Relaxed structures from a DFT study of atomic B adsorbed on Ir(111)

They can include metastable forms and reference structures, such as a clean host or a free molecule. Learned potentials proposed many of the starting structures, and made any amorphous part.

A slab (BIr96), relaxed in rev-vdW-DF2 with the first 64 atoms held:
97
Lattice="10.9144 0 0 -5.4572 9.4522 0 0 0 25" pbc="T T F"
Ir 1.364 0.788 6
Ir 4.093 0.788 6
Ir 6.822 0.788 6
Ir 9.55 0.788 6
Ir 0 3.151 6
Ir 2.729 3.151 6
Ir 5.457 3.151 6
Ir 8.186 3.151 6
Ir -1.364 5.514 6
Ir 1.364 5.514 6
Ir 4.093 5.514 6
Ir 6.822 5.514 6
Ir -2.729 7.877 6
Ir 0 7.877 6
Ir 2.729 7.877 6
Ir 5.457 7.877 6
Ir 0 0 8.228
Ir 2.729 0 8.228
Ir 5.457 0 8.228
Ir 8.186 0 8.228
Ir -1.364 2.363 8.228
Ir 1.364 2.363 8.228
Ir 4.093 2.363 8.228
Ir 6.822 2.363 8.228
Ir -2.729 4.726 8.228
Ir 0 4.726 8.228
Ir 2.729 4.726 8.228
Ir 5.457 4.726 8.228
Ir -4.093 7.089 8.228
Ir -1.364 7.089 8.228
Ir 1.364 7.089 8.228
Ir 4.093 7.089 8.228
Ir 0 1.575 10.456
Ir 2.729 1.575 10.456
Ir 5.457 1.575 10.456
Ir 8.186 1.575 10.456
Ir -1.364 3.938 10.456
Ir 1.364 3.938 10.456
Ir 4.093 3.938 10.456
Ir 6.822 3.938 10.456
Ir -2.729 6.301 10.456
Ir 0 6.301 10.456
Ir 2.729 6.301 10.456
Ir 5.457 6.301 10.456
Ir -4.093 8.665 10.456
Ir -1.364 8.665 10.456
Ir 1.364 8.665 10.456
Ir 4.093 8.665 10.456
Ir 1.364 0.788 12.684
Ir 4.093 0.788 12.684
Ir 6.822 0.788 12.684
Ir 9.55 0.788 12.684
Ir 0 3.151 12.684
Ir 2.729 3.151 12.684
Ir 5.457 3.151 12.684
Ir 8.186 3.151 12.684
Ir -1.364 5.514 12.684
Ir 1.364 5.514 12.684
Ir 4.093 5.514 12.684
Ir 6.822 5.514 12.684
Ir -2.729 7.877 12.684
Ir 0 7.877 12.684
Ir 2.729 7.877 12.684
Ir 5.457 7.877 12.684
Ir 5.472 0.002 14.904
Ir 6.827 2.349 14.904
Ir 9.553 2.343 14.911
Ir 1.364 2.359 14.898
Ir 4.098 2.36 14.9
Ir -2.723 4.72 14.896
Ir 0.001 4.725 14.902
Ir 2.732 4.729 14.898
Ir 5.464 4.725 14.904
Ir -4.087 7.086 14.898
Ir -1.356 7.088 14.896
Ir 1.383 7.096 14.911
Ir 4.093 7.096 14.903
Ir -2.725 9.447 14.904
Ir 2.733 9.45 14.905
Ir 5.451 9.449 14.903
Ir 0.049 1.586 17.079
Ir 2.739 1.569 17.083
Ir 5.428 1.592 17.078
Ir 8.193 1.662 17.148
Ir -1.346 3.94 17.087
Ir 1.376 3.932 17.082
Ir 4.103 3.933 17.083
Ir 6.835 3.942 17.086
Ir -2.71 6.291 17.081
Ir 0.007 6.285 17.087
Ir 2.744 6.254 17.079
Ir 5.48 6.281 17.089
Ir 1.293 8.616 17.148
Ir -4.064 8.655 17.089
Ir -1.36 8.652 17.086
Ir 4.202 8.602 17.151
B 2.757 9.436 18.266

A slab (BIr96), relaxed in rev-vdW-DF2 with the first 64 atoms held:
97
Lattice="10.9144 0 0 -5.4572 9.4522 0 0 0 25" pbc="T T F"
Ir 1.364 0.788 6
Ir 4.093 0.788 6
Ir 6.822 0.788 6
Ir 9.55 0.788 6
Ir 0 3.151 6
Ir 2.729 3.151 6
Ir 5.457 3.151 6
Ir 8.186 3.151 6
Ir -1.364 5.514 6
Ir 1.364 5.514 6
Ir 4.093 5.514 6
Ir 6.822 5.514 6
Ir -2.729 7.877 6
Ir 0 7.877 6
Ir 2.729 7.877 6
Ir 5.457 7.877 6
Ir 0 0 8.228
Ir 2.729 0 8.228
Ir 5.457 0 8.228
Ir 8.186 0 8.228
Ir -1.364 2.363 8.228
Ir 1.364 2.363 8.228
Ir 4.093 2.363 8.228
Ir 6.822 2.363 8.228
Ir -2.729 4.726 8.228
Ir 0 4.726 8.228
Ir 2.729 4.726 8.228
Ir 5.457 4.726 8.228
Ir -4.093 7.089 8.228
Ir -1.364 7.089 8.228
Ir 1.364 7.089 8.228
Ir 4.093 7.089 8.228
Ir 0 1.575 10.456
Ir 2.729 1.575 10.456
Ir 5.457 1.575 10.456
Ir 8.186 1.575 10.456
Ir -1.364 3.938 10.456
Ir 1.364 3.938 10.456
Ir 4.093 3.938 10.456
Ir 6.822 3.938 10.456
Ir -2.729 6.301 10.456
Ir 0 6.301 10.456
Ir 2.729 6.301 10.456
Ir 5.457 6.301 10.456
Ir -4.093 8.665 10.456
Ir -1.364 8.665 10.456
Ir 1.364 8.665 10.456
Ir 4.093 8.665 10.456
Ir 1.364 0.788 12.684
Ir 4.093 0.788 12.684
Ir 6.822 0.788 12.684
Ir 9.55 0.788 12.684
Ir 0 3.151 12.684
Ir 2.729 3.151 12.684
Ir 5.457 3.151 12.684
Ir 8.186 3.151 12.684
Ir -1.364 5.514 12.684
Ir 1.364 5.514 12.684
Ir 4.093 5.514 12.684
Ir 6.822 5.514 12.684
Ir -2.729 7.877 12.684
Ir 0 7.877 12.684
Ir 2.729 7.877 12.684
Ir 5.457 7.877 12.684
Ir 8.188 -0.001 14.902
Ir 10.91 0.003 14.884
Ir -1.362 2.361 14.902
Ir 1.37 2.353 14.903
Ir 4.095 2.352 14.905
Ir 6.825 2.361 14.902
Ir -2.724 4.723 14.884
Ir -0.002 4.727 14.903
Ir 2.732 4.724 14.893
Ir 5.468 4.73 14.905
Ir -4.078 7.094 14.916
Ir -1.367 7.09 14.917
Ir 1.363 7.09 14.903
Ir 4.104 7.089 14.903
Ir -2.725 9.437 14.916
Ir 0.004 9.45 14.884
Ir 0.009 1.567 17.078
Ir 2.738 1.608 17.087
Ir 5.469 1.562 17.079
Ir 8.191 1.572 17.084
Ir -1.356 3.93 17.081
Ir 1.379 3.929 17.079
Ir 4.11 3.929 17.082
Ir 6.839 3.935 17.079
Ir 0.052 6.271 17.091
Ir 2.744 6.294 17.079
Ir 5.434 6.277 17.087
Ir 1.376 8.662 17.081
Ir 4.104 8.661 17.078
Ir -2.704 6.228 17.186
Ir -4.147 8.695 17.192
Ir -1.289 8.68 17.186
B -2.735 7.88 18.359
